Relaxed structures: P-4m2 InGaP2(001) [zincblende (100)] on F-43m GaAs(100)

2 cells of InGaP2(001) on 2 of GaAs(100), with [110] along [001]; the film is strained by +0.3% and +0.3% in the plane and −0.3% along its normal. The learned potential PET-MAD placed the film on the substrate, for up to three pairs of terminations. DFT then relaxed up to 6 Å on each side of the interface, with the rest of the substrate held and the rest of the film rigid, and the same atoms of each slab alone.

The interface (16 As, 24 Ga, 8 In and 16 P atoms), relaxed in r2SCAN+rVV10:
64
Lattice="3.9949 3.9949 0 -3.9949 3.9949 0 0 0 57.6" pbc="T T F"
Ga -3.994 3.994 7.281
As -0.006 2.286 7.376
As -0.003 5.702 7.376
Ga 1.994 1.995 8.883
Ga 1.993 5.991 8.882
As -2 3.992 10.331
As 1.999 3.991 10.33
Ga 0 0 11.738
Ga 0 3.995 11.738
As 0 1.998 13.151
As 0 5.992 13.151
Ga -1.998 1.998 14.563
Ga 1.998 1.998 14.563
As -1.998 3.995 15.976
As 1.997 3.995 15.976
Ga 0 0 17.388
Ga 0 3.995 17.388
As 0 1.998 18.8
As 0 5.992 18.8
Ga -1.998 1.998 20.213
Ga 1.998 1.998 20.213
As -1.998 3.995 21.625
As 1.997 3.995 21.625
Ga -0.001 0.004 23.026
Ga -0.001 3.999 23.048
As -0.001 1.984 24.446
As 0 6.013 24.446
Ga -1.998 2.003 25.859
Ga 1.996 2.003 25.858
As -1.902 4 27.26
As 1.899 4 27.259
In -0.003 0.008 28.765
Ga -0.001 4.002 28.789
P -0.007 2.093 30.193
P -0.007 5.91 30.193
Ga -2.004 2.006 31.496
Ga 1.99 2.006 31.496
P -2.015 4.003 32.791
P 2.007 4.002 32.791
In -0.005 0.008 34.333
In -0.005 4.003 34.333
P -0.005 2.005 35.877
P -0.005 6 35.877
Ga -2.002 2.005 37.18
Ga 1.993 2.005 37.18
P -2.002 4.003 38.484
P 1.993 4.003 38.484
In -0.005 0.008 40.028
In -0.005 4.003 40.028
P -0.005 2.005 41.572
P -0.005 6 41.572
Ga -2.002 2.005 42.875
Ga 1.993 2.005 42.875
P -2.002 4.003 44.178
P 1.993 4.003 44.178
In -0.005 0.008 45.722
In -0.005 4.003 45.722
P 0 2.019 47.264
P -0.004 5.987 47.265
Ga -2.001 2.008 48.591
Ga 1.997 2.007 48.597
P -2.354 4.004 49.979
P 2.359 4.01 49.984
In 0.003 3.99 50.319

The strained slab of P-4m2 InGaP2(001) [zincblende (100)] alone (8 Ga, 8 In and 16 P atoms), relaxed in r2SCAN+rVV10:
32
Lattice="3.9949 3.9949 0 -3.9949 3.9949 0 0 0 33.6" pbc="T T F"
In -0.006 0.008 6.475
P -0.007 2.359 6.844
P -0.007 5.647 6.844
Ga -2.004 2.005 8.231
Ga 1.991 2.005 8.23
P -2.011 4.003 9.558
P 2.001 4.003 9.558
In -0.005 0.008 11.102
In -0.005 4.003 11.102
P -0.005 2.005 12.646
P -0.005 6 12.646
Ga -2.002 2.005 13.95
Ga 1.993 2.005 13.95
P -2.002 4.003 15.253
P 1.993 4.003 15.253
In -0.005 0.008 16.797
In -0.005 4.003 16.797
P -0.005 2.005 18.341
P -0.005 6 18.341
Ga -2.002 2.005 19.644
Ga 1.993 2.005 19.644
P -2.002 4.003 20.947
P 1.993 4.003 20.947
In -0.005 0.008 22.492
In -0.005 4.003 22.492
P 0 2.019 24.033
P -0.004 5.987 24.034
Ga -2.001 2.008 25.36
Ga 1.997 2.007 25.367
P -2.354 4.004 26.749
P 2.359 4.01 26.753
In 0.003 3.99 27.088

The interface (16 As, 24 Ga, 8 In and 16 P atoms), relaxed in r2SCAN+rVV10:
64
Lattice="3.9949 3.9949 0 -3.9949 3.9949 0 0 0 57.6" pbc="T T F"
Ga -3.994 3.994 7.285
As -0.006 2.286 7.38
As -0.003 5.702 7.379
Ga 1.994 1.995 8.887
Ga 1.993 5.991 8.886
As -2 3.992 10.335
As 1.999 3.991 10.334
Ga 0 0 11.742
Ga 0 3.995 11.742
As 0 1.998 13.155
As 0 5.992 13.155
Ga -1.998 1.998 14.567
Ga 1.998 1.998 14.567
As -1.998 3.995 15.98
As 1.997 3.995 15.98
Ga 0 0 17.392
Ga 0 3.995 17.392
As 0 1.998 18.804
As 0 5.992 18.804
Ga -1.998 1.998 20.217
Ga 1.998 1.998 20.217
As -1.998 3.995 21.629
As 1.997 3.995 21.629
Ga 0 0.004 23.041
Ga -0.001 3.998 23.041
As -0.001 5.996 24.449
As -0.002 2.001 24.45
Ga -2 2.003 25.86
Ga 1.995 2.002 25.86
As -2.002 4 27.267
As 1.994 3.999 27.267
Ga -0.005 0.006 28.673
Ga -0.005 4.001 28.672
P -0.004 2.002 29.974
P -0.003 5.997 29.974
In -2.002 2.005 31.519
In 1.994 2.005 31.519
P -2.005 4.002 33.058
P 1.99 4.002 33.058
Ga -0.008 0.008 34.355
Ga -0.008 4.003 34.355
P -0.008 2.005 35.658
P -0.008 6 35.658
In -2.006 2.005 37.203
In 1.989 2.005 37.203
P -2.006 4.003 38.747
P 1.989 4.003 38.747
Ga -0.008 0.008 40.05
Ga -0.008 4.003 40.05
P -0.008 2.005 41.353
P -0.008 6 41.353
In -2.006 2.005 42.897
In 1.989 2.005 42.897
P -2.006 4.003 44.441
P 1.989 4.003 44.441
Ga -0.008 0.008 45.745
Ga -0.008 4.003 45.745
P -0.012 2.002 47.037
P -0.012 6.004 47.036
In 1.986 2.007 48.59
In 1.985 6.003 48.59
P -2.187 4.004 50.222
P 2.185 4.007 50.224
Ga 0 4.005 50.315

The strained slab of P-4m2 InGaP2(001) [zincblende (100)] alone (8 Ga, 8 In and 16 P atoms), relaxed in r2SCAN+rVV10:
32
Lattice="3.9949 3.9949 0 -3.9949 3.9949 0 0 0 33.6" pbc="T T F"
Ga -0.01 0.011 6.537
P -0.009 2.197 6.621
P -0.008 5.814 6.62
In 1.99 2.005 8.254
In 1.987 6.001 8.256
P -2.003 4.003 9.811
P 1.988 4.001 9.81
Ga -0.008 0.008 11.103
Ga -0.008 4.003 11.103
P -0.008 2.005 12.406
P -0.008 6 12.406
In -2.006 2.005 13.95
In 1.989 2.005 13.95
P -2.006 4.003 15.494
P 1.989 4.003 15.494
Ga -0.008 0.008 16.797
Ga -0.008 4.003 16.797
P -0.008 2.005 18.101
P -0.008 6 18.101
In -2.006 2.005 19.645
In 1.989 2.005 19.645
P -2.006 4.003 21.189
P 1.989 4.003 21.189
Ga -0.008 0.008 22.492
Ga -0.008 4.003 22.492
P -0.012 2.002 23.784
P -0.012 6.004 23.784
In 1.986 2.007 25.338
In 1.985 6.003 25.337
P -2.187 4.004 26.97
P 2.185 4.007 26.971
Ga 0 4.005 27.063

The interface (16 As, 24 Ga, 8 In and 16 P atoms), relaxed in r2SCAN+rVV10:
64
Lattice="3.9949 3.9949 0 -3.9949 3.9949 0 0 0 57.6" pbc="T T F"
As 0.002 5.972 6.519
Ga -1.498 5.989 8.304
Ga 1.494 5.989 8.311
As -1.999 3.994 9.63
As 1.998 3.991 9.632
Ga 0 0.022 11.064
Ga -0.001 3.974 11.063
As 0 1.998 12.479
As 0 5.992 12.479
Ga -1.998 1.998 13.891
Ga 1.998 1.998 13.891
As -1.998 3.995 15.303
As 1.997 3.995 15.303
Ga 0 0 16.716
Ga 0 3.995 16.716
As 0 1.998 18.128
As 0 5.992 18.128
Ga -1.998 1.998 19.541
Ga 1.998 1.998 19.541
As -1.998 3.995 20.953
As 1.997 3.995 20.953
Ga 0 0 22.366
Ga 0 3.995 22.366
As -0.002 1.998 23.783
As -0.002 5.993 23.766
Ga -1.989 5.994 25.182
Ga 1.985 5.994 25.182
As -2.001 3.997 26.601
As 1.993 3.997 26.602
Ga -0.004 4.07 28.013
Ga -0.004 7.919 28.012
As -0.006 1.999 29.416
Ga -0.004 5.995 29.415
P -1.989 1.999 30.746
P 1.979 1.999 30.745
In -2.003 3.996 32.298
In 1.991 3.996 32.298
P -0.006 4.006 33.844
P -0.006 7.979 33.843
Ga -0.004 1.997 35.149
Ga -0.004 5.992 35.149
P 1.994 1.997 36.452
P 1.994 5.992 36.452
In -2.001 3.995 37.996
In 1.994 3.994 37.996
P -0.004 3.994 39.54
P 3.991 3.995 39.54
Ga -0.004 1.997 40.843
Ga -0.004 5.992 40.843
P 1.994 1.997 42.146
P 1.994 5.992 42.146
In -2.001 3.995 43.691
In 1.994 3.994 43.691
P -0.004 3.994 45.235
P 3.991 3.995 45.235
Ga -0.004 1.997 46.538
Ga -0.004 5.992 46.538
P -1.998 5.988 47.83
P 1.991 5.989 47.83
In -2 3.991 49.384
In 1.997 3.99 49.383
P 0 4.191 51.017
P -0.002 7.809 51.016
Ga -0.002 2.005 51.109
